Relaxed structures from a DFT study of an adlayer of SiH on Si-terminated MnP-type RhSi(011) (axes b < a < c)

They can include metastable forms and reference structures, such as a clean host or a free molecule. Learned potentials proposed many of the starting structures, and made any amorphous part.

A slab (HRh48Si49), relaxed in rev-vdW-DF2 with the first 48 atoms held:
98
Lattice="13.2151 0 0 -5.5688 11.9845 0 0 0 25" pbc="T T F"
Si 12.645 1.027 6
Si 5.431 1.414 6
Si 7.949 4.023 6
Si 0.735 4.41 6
Si 3.253 7.019 6
Si 9.255 7.406 6
Si -1.443 10.016 6
Si 4.559 10.403 6
Rh 10.353 0.718 6.726
Rh 1.421 2.201 6.726
Rh 5.657 3.714 6.726
Rh 9.94 5.197 6.726
Rh 0.961 6.71 6.726
Rh 5.244 8.194 6.726
Rh -3.735 9.707 6.726
Rh 0.548 11.19 6.726
Rh 3.475 0.243 6.992
Rh 7.711 1.756 6.992
Rh -1.221 3.239 6.992
Rh 3.015 4.752 6.992
Rh 7.298 6.235 6.992
Rh -1.681 7.748 6.992
Rh 2.602 9.231 6.992
Rh 6.838 10.744 6.992
Si 3.701 2.543 7.718
Si 9.702 2.93 7.718
Si -0.995 5.539 7.718
Si 5.006 5.926 7.718
Si 7.524 8.535 7.718
Si 0.31 8.922 7.718
Si 2.828 11.531 7.718
Si -4.386 11.918 7.718
Si 0.161 2.173 8.795
Si 6.162 2.559 8.795
Si 8.68 5.169 8.795
Si 1.466 5.556 8.795
Si 3.984 8.165 8.795
Si -3.23 8.552 8.795
Si -0.712 11.161 8.795
Si 5.289 11.548 8.795
Rh 6.848 0.35 9.521
Rh 11.084 1.863 9.521
Rh 2.152 3.346 9.521
Rh 6.388 4.859 9.521
Rh -2.544 6.343 9.521
Rh 1.692 7.856 9.521
Rh 5.975 9.339 9.521
Rh -3.004 10.852 9.521
Rh 4.221 1.398 9.737
Rh 8.444 2.92 9.739
Rh 3.748 5.883 9.748
Rh 8.041 7.388 9.735
Rh -0.941 8.915 9.736
Rh 7.572 11.91 9.74
Rh -0.455 4.424 9.773
Rh 3.344 10.379 9.777
Si 9.122 0.716 10.49
Si 1.933 1.093 10.485
Si 4.431 3.686 10.501
Si 10.455 4.082 10.489
Si -0.276 6.714 10.505
Si 5.743 7.08 10.495
Si 8.253 9.698 10.483
Si 1.057 10.076 10.511
Si 2.356 6.805 11.472
Si 5.63 0.499 11.666
Si 11.719 0.813 11.664
Si 0.965 3.489 11.669
Si 7.025 3.804 11.651
Si 9.443 6.465 11.66
Si 4.742 9.447 11.685
Si -2.366 9.795 11.667
Rh 3.332 0.19 12.276
Rh 7.716 1.605 12.293
Rh -1.354 3.196 12.289
Rh 7.12 6.195 12.266
Rh -1.663 7.573 12.282
Rh 6.838 10.574 12.274
Rh 2.452 9.088 12.396
Rh 0.73 1.184 12.505
Rh 5 2.684 12.544
Rh 9.244 4.183 12.512
Rh 2.98 4.652 12.516
Rh 8.846 8.64 12.504
Rh -0.137 10.178 12.525
Rh 4.146 11.637 12.505
Rh 0.401 5.671 12.612
Rh 4.505 7.149 12.682
Si 9.956 1.967 13.039
Si -4.143 10.952 13.029
Si 2.707 2.343 13.114
Si 5.311 4.947 13.085
Si -1.968 5.353 13.063
Si 0.489 7.997 13.147
Si 6.54 8.361 13.086
Si 1.853 11.35 13.055
Si 2.44 6.565 13.929
H 2.379 6.641 15.429

A slab (HRh48Si49), relaxed in rev-vdW-DF2 with the first 48 atoms held:
98
Lattice="13.2151 0 0 -5.5688 11.9845 0 0 0 25" pbc="T T F"
Si 12.645 1.027 6
Si 5.431 1.414 6
Si 7.949 4.023 6
Si 0.735 4.41 6
Si 3.253 7.019 6
Si 9.255 7.406 6
Si -1.443 10.016 6
Si 4.559 10.403 6
Rh 10.353 0.718 6.726
Rh 1.421 2.201 6.726
Rh 5.657 3.714 6.726
Rh 9.94 5.197 6.726
Rh 0.961 6.71 6.726
Rh 5.244 8.194 6.726
Rh -3.735 9.707 6.726
Rh 0.548 11.19 6.726
Rh 3.475 0.243 6.992
Rh 7.711 1.756 6.992
Rh -1.221 3.239 6.992
Rh 3.015 4.752 6.992
Rh 7.298 6.235 6.992
Rh -1.681 7.748 6.992
Rh 2.602 9.231 6.992
Rh 6.838 10.744 6.992
Si 3.701 2.543 7.718
Si 9.702 2.93 7.718
Si -0.995 5.539 7.718
Si 5.006 5.926 7.718
Si 7.524 8.535 7.718
Si 0.31 8.922 7.718
Si 2.828 11.531 7.718
Si -4.386 11.918 7.718
Si 0.161 2.173 8.795
Si 6.162 2.559 8.795
Si 8.68 5.169 8.795
Si 1.466 5.556 8.795
Si 3.984 8.165 8.795
Si -3.23 8.552 8.795
Si -0.712 11.161 8.795
Si 5.289 11.548 8.795
Rh 6.848 0.35 9.521
Rh 11.084 1.863 9.521
Rh 2.152 3.346 9.521
Rh 6.388 4.859 9.521
Rh -2.544 6.343 9.521
Rh 1.692 7.856 9.521
Rh 5.975 9.339 9.521
Rh -3.004 10.852 9.521
Rh 4.225 1.395 9.726
Rh 8.441 2.921 9.736
Rh -0.471 4.389 9.736
Rh 3.742 5.912 9.73
Rh 8.049 7.397 9.743
Rh -0.952 8.918 9.737
Rh 3.349 10.383 9.735
Rh 7.576 11.921 9.741
Si 9.122 0.71 10.477
Si 1.93 1.105 10.474
Si 4.418 3.706 10.468
Si 10.456 4.072 10.487
Si -0.27 6.704 10.475
Si 5.747 7.075 10.483
Si 8.245 9.709 10.48
Si 1.055 10.069 10.481
Si 5.63 0.458 11.632
Si 11.705 0.785 11.665
Si 0.934 3.411 11.672
Si 7.003 3.786 11.665
Si 9.434 6.428 11.656
Si 2.305 6.784 11.658
Si 4.727 9.432 11.661
Si -2.433 9.782 11.694
Rh 3.339 0.134 12.191
Rh 6.807 10.542 12.242
Rh 7.705 1.58 12.264
Rh -1.372 3.151 12.277
Rh 3.002 4.577 12.252
Rh 7.127 6.148 12.26
Rh -1.695 7.565 12.257
Rh 2.429 9.151 12.266
Rh 0.72 1.085 12.498
Rh 4.995 2.622 12.461
Rh 9.236 4.15 12.502
Rh 0.317 5.622 12.48
Rh 4.526 7.145 12.501
Rh 8.816 8.595 12.476
Rh -0.169 10.153 12.496
Rh 4.131 11.621 12.488
Si 9.937 1.937 13.038
Si 5.227 4.927 13.047
Si -1.981 5.331 13.043
Si 0.53 7.934 13.032
Si 1.831 11.328 13.044
Si 6.507 8.322 13.066
Si 2.688 2.406 13.177
Si -4.261 10.824 13.254
Si 2.425 0.46 14.398
H 2.794 0.385 15.843

A slab (HRh48Si49), relaxed in rev-vdW-DF2 with the first 48 atoms held:
98
Lattice="13.2151 0 0 -5.5688 11.9845 0 0 0 25" pbc="T T F"
Si 12.645 1.027 6
Si 5.431 1.414 6
Si 7.949 4.023 6
Si 0.735 4.41 6
Si 3.253 7.019 6
Si 9.255 7.406 6
Si -1.443 10.016 6
Si 4.559 10.403 6
Rh 10.353 0.718 6.726
Rh 1.421 2.201 6.726
Rh 5.657 3.714 6.726
Rh 9.94 5.197 6.726
Rh 0.961 6.71 6.726
Rh 5.244 8.194 6.726
Rh -3.735 9.707 6.726
Rh 0.548 11.19 6.726
Rh 3.475 0.243 6.992
Rh 7.711 1.756 6.992
Rh -1.221 3.239 6.992
Rh 3.015 4.752 6.992
Rh 7.298 6.235 6.992
Rh -1.681 7.748 6.992
Rh 2.602 9.231 6.992
Rh 6.838 10.744 6.992
Si 3.701 2.543 7.718
Si 9.702 2.93 7.718
Si -0.995 5.539 7.718
Si 5.006 5.926 7.718
Si 7.524 8.535 7.718
Si 0.31 8.922 7.718
Si 2.828 11.531 7.718
Si -4.386 11.918 7.718
Si 0.161 2.173 8.795
Si 6.162 2.559 8.795
Si 8.68 5.169 8.795
Si 1.466 5.556 8.795
Si 3.984 8.165 8.795
Si -3.23 8.552 8.795
Si -0.712 11.161 8.795
Si 5.289 11.548 8.795
Rh 6.848 0.35 9.521
Rh 11.084 1.863 9.521
Rh 2.152 3.346 9.521
Rh 6.388 4.859 9.521
Rh -2.544 6.343 9.521
Rh 1.692 7.856 9.521
Rh 5.975 9.339 9.521
Rh -3.004 10.852 9.521
Rh 4.228 1.403 9.738
Rh -0.476 4.394 9.736
Rh 3.739 5.91 9.726
Rh 8.045 7.388 9.711
Rh -0.95 8.91 9.74
Rh 3.353 10.388 9.739
Rh 7.565 11.908 9.734
Rh 8.451 2.927 9.754
Si 9.115 0.708 10.505
Si 1.928 1.087 10.482
Si 4.409 3.724 10.494
Si 10.439 4.092 10.492
Si -0.264 6.698 10.489
Si 5.728 7.09 10.46
Si 8.245 9.696 10.475
Si 1.063 10.068 10.482
Si 6.962 3.758 11.605
Si 9.478 6.451 11.625
Si 5.622 0.437 11.657
Si 11.693 0.79 11.668
Si 0.918 3.466 11.672
Si 2.338 6.763 11.68
Si 4.75 9.416 11.678
Si -2.377 9.782 11.667
Rh -1.428 3.187 12.25
Rh 7.209 6.134 12.156
Rh 3.306 0.164 12.264
Rh 7.704 1.57 12.306
Rh 3.025 4.555 12.303
Rh -1.685 7.564 12.279
Rh 2.458 9.142 12.261
Rh 6.83 10.55 12.264
Rh 5.01 2.602 12.441
Rh 0.7 1.171 12.495
Rh 0.308 5.631 12.509
Rh 4.578 7.081 12.505
Rh 8.842 8.621 12.481
Rh -0.149 10.139 12.502
Rh 4.144 11.618 12.517
Rh 9.159 4.16 12.705
Si 0.556 7.931 13.039
Si 6.546 8.289 13.041
Si -4.16 10.933 13.03
Si 9.924 1.943 13.079
Si 2.709 2.337 13.058
Si -2.002 5.344 13.094
Si 1.84 11.317 13.062
Si 5.276 4.856 13.324
Si 7.45 4.95 14.241
H 7.776 5.653 15.538

A slab (HRh48Si49), relaxed in rev-vdW-DF2 with the first 48 atoms held:
98
Lattice="13.2151 0 0 -5.5688 11.9845 0 0 0 25" pbc="T T F"
Si 12.645 1.027 6
Si 5.431 1.414 6
Si 7.949 4.023 6
Si 0.735 4.41 6
Si 3.253 7.019 6
Si 9.255 7.406 6
Si -1.443 10.016 6
Si 4.559 10.403 6
Rh 10.353 0.718 6.726
Rh 1.421 2.201 6.726
Rh 5.657 3.714 6.726
Rh 9.94 5.197 6.726
Rh 0.961 6.71 6.726
Rh 5.244 8.194 6.726
Rh -3.735 9.707 6.726
Rh 0.548 11.19 6.726
Rh 3.475 0.243 6.992
Rh 7.711 1.756 6.992
Rh -1.221 3.239 6.992
Rh 3.015 4.752 6.992
Rh 7.298 6.235 6.992
Rh -1.681 7.748 6.992
Rh 2.602 9.231 6.992
Rh 6.838 10.744 6.992
Si 3.701 2.543 7.718
Si 9.702 2.93 7.718
Si -0.995 5.539 7.718
Si 5.006 5.926 7.718
Si 7.524 8.535 7.718
Si 0.31 8.922 7.718
Si 2.828 11.531 7.718
Si -4.386 11.918 7.718
Si 0.161 2.173 8.795
Si 6.162 2.559 8.795
Si 8.68 5.169 8.795
Si 1.466 5.556 8.795
Si 3.984 8.165 8.795
Si -3.23 8.552 8.795
Si -0.712 11.161 8.795
Si 5.289 11.548 8.795
Rh 6.848 0.35 9.521
Rh 11.084 1.863 9.521
Rh 2.152 3.346 9.521
Rh 6.388 4.859 9.521
Rh -2.544 6.343 9.521
Rh 1.692 7.856 9.521
Rh 5.975 9.339 9.521
Rh -3.004 10.852 9.521
Rh 4.22 1.397 9.737
Rh 8.441 2.926 9.747
Rh -0.469 4.387 9.72
Rh 3.747 5.917 9.738
Rh 8.044 7.383 9.742
Rh -0.952 8.909 9.737
Rh 3.351 10.388 9.736
Rh 7.565 11.908 9.728
Si 10.468 4.075 10.444
Si 9.149 0.716 10.5
Si 1.921 1.083 10.475
Si 4.419 3.701 10.484
Si -0.271 6.693 10.48
Si 5.754 7.073 10.492
Si 8.249 9.699 10.475
Si 1.054 10.074 10.476
Si 0.909 3.452 11.649
Si 6.985 3.797 11.622
Si 5.59 0.451 11.653
Si 11.65 0.79 11.661
Si 9.427 6.415 11.67
Si 2.298 6.771 11.665
Si 4.727 9.454 11.665
Si -2.394 9.765 11.66
Rh -1.401 3.136 12.205
Rh 3.296 0.162 12.26
Rh 7.624 1.547 12.269
Rh 3.002 4.565 12.265
Rh 7.129 6.146 12.296
Rh -1.708 7.54 12.252
Rh 2.425 9.144 12.258
Rh 6.822 10.566 12.253
Rh 0.691 1.164 12.485
Rh 5.009 2.643 12.522
Rh 9.207 4.109 12.5
Rh 0.295 5.619 12.499
Rh 4.527 7.155 12.503
Rh 8.825 8.619 12.486
Rh -0.17 10.143 12.495
Rh 4.127 11.632 12.505
Si 2.695 2.334 13.041
Si 0.52 7.923 13.038
Si 6.524 8.335 13.036
Si -4.168 10.931 13.028
Si 5.221 4.945 13.053
Si -2.014 5.284 13.091
Si 1.827 11.309 13.064
Si 10.186 1.86 13.457
Si 8.139 2.802 14.16
H 7.531 2.899 15.529

A slab (H4Rh48Si52), relaxed in rev-vdW-DF2 with the first 48 atoms held:
104
Lattice="13.2151 0 0 -5.5688 11.9845 0 0 0 25" pbc="T T F"
Si 12.645 1.027 6
Si 5.431 1.414 6
Si 7.949 4.023 6
Si 0.735 4.41 6
Si 3.253 7.019 6
Si 9.255 7.406 6
Si -1.443 10.016 6
Si 4.559 10.403 6
Rh 10.353 0.718 6.726
Rh 1.421 2.201 6.726
Rh 5.657 3.714 6.726
Rh 9.94 5.197 6.726
Rh 0.961 6.71 6.726
Rh 5.244 8.194 6.726
Rh -3.735 9.707 6.726
Rh 0.548 11.19 6.726
Rh 3.475 0.243 6.992
Rh 7.711 1.756 6.992
Rh -1.221 3.239 6.992
Rh 3.015 4.752 6.992
Rh 7.298 6.235 6.992
Rh -1.681 7.748 6.992
Rh 2.602 9.231 6.992
Rh 6.838 10.744 6.992
Si 3.701 2.543 7.718
Si 9.702 2.93 7.718
Si -0.995 5.539 7.718
Si 5.006 5.926 7.718
Si 7.524 8.535 7.718
Si 0.31 8.922 7.718
Si 2.828 11.531 7.718
Si -4.386 11.918 7.718
Si 0.161 2.173 8.795
Si 6.162 2.559 8.795
Si 8.68 5.169 8.795
Si 1.466 5.556 8.795
Si 3.984 8.165 8.795
Si -3.23 8.552 8.795
Si -0.712 11.161 8.795
Si 5.289 11.548 8.795
Rh 6.848 0.35 9.521
Rh 11.084 1.863 9.521
Rh 2.152 3.346 9.521
Rh 6.388 4.859 9.521
Rh -2.544 6.343 9.521
Rh 1.692 7.856 9.521
Rh 5.975 9.339 9.521
Rh -3.004 10.852 9.521
Rh -0.47 4.387 9.74
Rh 3.742 5.917 9.735
Rh 4.233 1.427 9.798
Rh 8.46 2.91 9.795
Rh 8.036 7.386 9.777
Rh -0.947 8.917 9.753
Rh 3.358 10.402 9.774
Rh 7.574 11.893 9.752
Si 9.121 0.712 10.5
Si 1.907 1.097 10.535
Si 4.405 3.738 10.456
Si 10.467 4.084 10.494
Si -0.268 6.701 10.484
Si 5.735 7.081 10.475
Si 8.252 9.699 10.476
Si 1.069 10.059 10.491
Si 11.693 0.812 11.503
Si 6.985 3.753 11.536
Si 5.631 0.401 11.63
Si 9.457 6.425 11.636
Si 0.937 3.393 11.683
Si 2.323 6.756 11.673
Si 4.735 9.395 11.656
Si -2.43 9.784 11.68
Rh 3.294 0.147 12.279
Rh -1.385 3.16 12.262
Rh 3.026 4.533 12.283
Rh 7.185 6.054 12.317
Rh -1.711 7.552 12.279
Rh 2.444 9.121 12.304
Rh 6.755 10.583 12.381
Rh 7.659 1.582 12.49
Rh 5.02 2.549 12.483
Rh 0.309 5.602 12.485
Rh 4.571 7.081 12.512
Rh 8.774 8.584 12.476
Rh -0.168 10.129 12.5
Rh 4.15 11.592 12.499
Rh 9.19 4.099 12.638
Rh 0.627 1.089 12.731
Si 0.534 7.902 13.028
Si -1.991 5.312 13.091
Si 6.496 8.299 13.101
Si 1.85 11.276 13.107
Si 2.701 2.375 13.204
Si 5.225 4.87 13.224
Si 10.051 1.877 13.269
Si -4.188 10.765 13.294
Si 11.818 0.353 14.03
Si 6.589 2.729 14.297
Si 7.619 4.858 14.323
Si 2.305 0.447 14.503
H 11.95 0.026 15.495
H 7.833 5.537 15.644
H 6.298 2.15 15.657
H 2.676 0.504 15.947

A slab (H4Rh48Si52), relaxed in rev-vdW-DF2 with the first 48 atoms held:
104
Lattice="13.2151 0 0 -5.5688 11.9845 0 0 0 25" pbc="T T F"
Si 12.645 1.027 6
Si 5.431 1.414 6
Si 7.949 4.023 6
Si 0.735 4.41 6
Si 3.253 7.019 6
Si 9.255 7.406 6
Si -1.443 10.016 6
Si 4.559 10.403 6
Rh 10.353 0.718 6.726
Rh 1.421 2.201 6.726
Rh 5.657 3.714 6.726
Rh 9.94 5.197 6.726
Rh 0.961 6.71 6.726
Rh 5.244 8.194 6.726
Rh -3.735 9.707 6.726
Rh 0.548 11.19 6.726
Rh 3.475 0.243 6.992
Rh 7.711 1.756 6.992
Rh -1.221 3.239 6.992
Rh 3.015 4.752 6.992
Rh 7.298 6.235 6.992
Rh -1.681 7.748 6.992
Rh 2.602 9.231 6.992
Rh 6.838 10.744 6.992
Si 3.701 2.543 7.718
Si 9.702 2.93 7.718
Si -0.995 5.539 7.718
Si 5.006 5.926 7.718
Si 7.524 8.535 7.718
Si 0.31 8.922 7.718
Si 2.828 11.531 7.718
Si -4.386 11.918 7.718
Si 0.161 2.173 8.795
Si 6.162 2.559 8.795
Si 8.68 5.169 8.795
Si 1.466 5.556 8.795
Si 3.984 8.165 8.795
Si -3.23 8.552 8.795
Si -0.712 11.161 8.795
Si 5.289 11.548 8.795
Rh 6.848 0.35 9.521
Rh 11.084 1.863 9.521
Rh 2.152 3.346 9.521
Rh 6.388 4.859 9.521
Rh -2.544 6.343 9.521
Rh 1.692 7.856 9.521
Rh 5.975 9.339 9.521
Rh -3.004 10.852 9.521
Rh -0.467 4.401 9.748
Rh 3.344 10.385 9.731
Rh 7.578 11.903 9.746
Rh 4.231 1.414 9.835
Rh 8.455 2.908 9.806
Rh 3.752 5.924 9.755
Rh 8.055 7.415 9.808
Rh -0.948 8.884 9.771
Si 9.13 0.69 10.475
Si 1.934 1.078 10.529
Si 4.388 3.742 10.503
Si 10.468 4.092 10.477
Si -0.281 6.698 10.519
Si 5.729 7.095 10.503
Si 8.24 9.71 10.509
Si 1.045 10.077 10.465
Si 6.943 3.757 11.533
Si -2.366 9.778 11.485
Si 2.267 6.723 11.599
Si 4.776 9.427 11.625
Si 5.611 0.363 11.674
Si 11.72 0.778 11.658
Si 0.94 3.434 11.672
Si 9.501 6.478 11.65
Rh 2.5 9.108 12.174
Rh -1.413 3.165 12.269
Rh 7.159 6.101 12.29
Rh 6.826 10.538 12.302
Rh 3.019 4.54 12.352
Rh 3.34 0.027 12.485
Rh 0.731 1.142 12.539
Rh 7.618 1.57 12.49
Rh 5.014 2.554 12.517
Rh 0.283 5.609 12.484
Rh 4.106 11.615 12.492
Rh 9.153 4.142 12.591
Rh -1.722 7.59 12.563
Rh 8.888 8.635 12.594
Rh -0.143 10.013 12.628
Rh 4.488 7.111 12.689
Si 9.961 1.909 13.045
Si 2.717 2.311 13.139
Si 6.523 8.306 13.122
Si 1.829 11.228 13.135
Si -2.011 5.3 13.153
Si -4.217 10.938 13.154
Si 5.23 4.898 13.282
Si 0.68 7.805 13.39
Si -2.194 9.537 13.94
Si 6.595 2.762 14.318
Si 7.606 4.896 14.315
Si 2.867 7.925 14.278
H -2.312 9.638 15.434
H 3.142 8.725 15.531
H 7.81 5.609 15.619
H 6.312 2.211 15.689

A slab (H4Rh48Si52), relaxed in rev-vdW-DF2 with the first 48 atoms held:
104
Lattice="13.2151 0 0 -5.5688 11.9845 0 0 0 25" pbc="T T F"
Si 12.645 1.027 6
Si 5.431 1.414 6
Si 7.949 4.023 6
Si 0.735 4.41 6
Si 3.253 7.019 6
Si 9.255 7.406 6
Si -1.443 10.016 6
Si 4.559 10.403 6
Rh 10.353 0.718 6.726
Rh 1.421 2.201 6.726
Rh 5.657 3.714 6.726
Rh 9.94 5.197 6.726
Rh 0.961 6.71 6.726
Rh 5.244 8.194 6.726
Rh -3.735 9.707 6.726
Rh 0.548 11.19 6.726
Rh 3.475 0.243 6.992
Rh 7.711 1.756 6.992
Rh -1.221 3.239 6.992
Rh 3.015 4.752 6.992
Rh 7.298 6.235 6.992
Rh -1.681 7.748 6.992
Rh 2.602 9.231 6.992
Rh 6.838 10.744 6.992
Si 3.701 2.543 7.718
Si 9.702 2.93 7.718
Si -0.995 5.539 7.718
Si 5.006 5.926 7.718
Si 7.524 8.535 7.718
Si 0.31 8.922 7.718
Si 2.828 11.531 7.718
Si -4.386 11.918 7.718
Si 0.161 2.173 8.795
Si 6.162 2.559 8.795
Si 8.68 5.169 8.795
Si 1.466 5.556 8.795
Si 3.984 8.165 8.795
Si -3.23 8.552 8.795
Si -0.712 11.161 8.795
Si 5.289 11.548 8.795
Rh 6.848 0.35 9.521
Rh 11.084 1.863 9.521
Rh 2.152 3.346 9.521
Rh 6.388 4.859 9.521
Rh -2.544 6.343 9.521
Rh 1.692 7.856 9.521
Rh 5.975 9.339 9.521
Rh -3.004 10.852 9.521
Rh 4.243 1.424 9.785
Rh 8.442 2.9 9.755
Rh -0.488 4.388 9.777
Rh 3.759 5.919 9.754
Rh 8.05 7.395 9.824
Rh -0.944 8.897 9.777
Rh 3.365 10.42 9.8
Rh 7.591 11.9 9.803
Si 9.101 0.733 10.495
Si 1.949 1.096 10.495
Si 4.424 3.716 10.518
Si 10.429 4.089 10.504
Si -0.274 6.695 10.487
Si 5.768 7.061 10.526
Si 8.243 9.703 10.512
Si 1.057 10.078 10.524
Si 11.679 0.771 11.53
Si 7.038 3.796 11.48
Si -2.405 9.797 11.512
Si 0.946 3.472 11.643
Si 5.662 0.448 11.681
Si 9.46 6.418 11.689
Si 2.326 6.785 11.663
Si 4.761 9.407 11.652
Rh 3.321 0.177 12.272
Rh -1.336 3.097 12.323
Rh 3.016 4.558 12.306
Rh 2.42 9.162 12.318
Rh 7.685 1.601 12.532
Rh 0.263 5.64 12.508
Rh 7.179 6.035 12.479
Rh 4.569 7.139 12.538
Rh -1.76 7.62 12.51
Rh 8.836 8.609 12.522
Rh 6.775 10.598 12.506
Rh 4.122 11.568 12.526
Rh 0.673 1.133 12.636
Rh 5.09 2.644 12.608
Rh 9.247 4.075 12.668
Rh -0.241 10.119 12.665
Si 2.723 2.324 13.113
Si 0.576 7.914 13.06
Si 6.563 8.291 13.147
Si 10.005 1.865 13.248
Si 5.189 4.951 13.155
Si -2.015 5.323 13.182
Si 1.801 11.298 13.206
Si -4.07 10.9 13.263
Si 7.17 3.545 13.941
Si -2.304 9.455 14.055
Si -0.862 1.899 14.339
Si 5.739 11.751 14.327
H 7.071 3.609 15.439
H -2.122 9.267 15.54
H -0.673 2.594 15.655
H 5.451 11.217 15.704

A slab (H4Rh48Si52), relaxed in rev-vdW-DF2 with the first 48 atoms held:
104
Lattice="13.2151 0 0 -5.5688 11.9845 0 0 0 25" pbc="T T F"
Si 12.645 1.027 6
Si 5.431 1.414 6
Si 7.949 4.023 6
Si 0.735 4.41 6
Si 3.253 7.019 6
Si 9.255 7.406 6
Si -1.443 10.016 6
Si 4.559 10.403 6
Rh 10.353 0.718 6.726
Rh 1.421 2.201 6.726
Rh 5.657 3.714 6.726
Rh 9.94 5.197 6.726
Rh 0.961 6.71 6.726
Rh 5.244 8.194 6.726
Rh -3.735 9.707 6.726
Rh 0.548 11.19 6.726
Rh 3.475 0.243 6.992
Rh 7.711 1.756 6.992
Rh -1.221 3.239 6.992
Rh 3.015 4.752 6.992
Rh 7.298 6.235 6.992
Rh -1.681 7.748 6.992
Rh 2.602 9.231 6.992
Rh 6.838 10.744 6.992
Si 3.701 2.543 7.718
Si 9.702 2.93 7.718
Si -0.995 5.539 7.718
Si 5.006 5.926 7.718
Si 7.524 8.535 7.718
Si 0.31 8.922 7.718
Si 2.828 11.531 7.718
Si -4.386 11.918 7.718
Si 0.161 2.173 8.795
Si 6.162 2.559 8.795
Si 8.68 5.169 8.795
Si 1.466 5.556 8.795
Si 3.984 8.165 8.795
Si -3.23 8.552 8.795
Si -0.712 11.161 8.795
Si 5.289 11.548 8.795
Rh 6.848 0.35 9.521
Rh 11.084 1.863 9.521
Rh 2.152 3.346 9.521
Rh 6.388 4.859 9.521
Rh -2.544 6.343 9.521
Rh 1.692 7.856 9.521
Rh 5.975 9.339 9.521
Rh -3.004 10.852 9.521
Rh -0.473 4.395 9.73
Rh 3.744 5.912 9.732
Rh 3.349 10.386 9.743
Rh 4.234 1.425 9.813
Rh 8.451 2.901 9.802
Rh 8.051 7.407 9.813
Rh -0.948 8.889 9.775
Rh 7.58 11.917 9.76
Si 10.447 4.099 10.448
Si 9.115 0.699 10.5
Si 1.917 1.092 10.539
Si 4.409 3.738 10.477
Si -0.267 6.684 10.491
Si 5.739 7.085 10.485
Si 8.214 9.724 10.527
Si 1.061 10.068 10.483
Si 6.982 3.748 11.546
Si -2.421 9.765 11.493
Si 11.646 0.741 11.602
Si 0.955 3.436 11.638
Si 5.61 0.394 11.657
Si 9.484 6.434 11.651
Si 2.347 6.747 11.662
Si 4.756 9.409 11.668
Rh -1.342 3.134 12.169
Rh 3.277 0.098 12.325
Rh 3.017 4.526 12.303
Rh 2.421 9.137 12.253
Rh 6.826 10.54 12.346
Rh 7.208 6.051 12.358
Rh 7.622 1.57 12.537
Rh 4.997 2.55 12.524
Rh 0.292 5.624 12.505
Rh 4.583 7.091 12.525
Rh -1.748 7.582 12.516
Rh 8.871 8.596 12.54
Rh 4.089 11.593 12.47
Rh 9.216 4.046 12.598
Rh -0.238 10.08 12.62
Rh 0.629 1.142 12.703
Si -1.998 5.254 13.122
Si 0.592 7.888 13.057
Si 6.549 8.304 13.09
Si 1.795 11.263 13.136
Si 2.681 2.299 13.163
Si 5.241 4.876 13.198
Si -4.183 10.921 13.27
Si 10.017 1.827 13.364
Si -2.308 9.51 13.987
Si 12.201 1.941 14.276
Si 6.562 2.725 14.34
Si 7.698 4.803 14.322
H -0.756 2.754 15.524
H -2.122 9.431 15.479
H 7.967 5.478 15.636
H 6.274 2.147 15.7
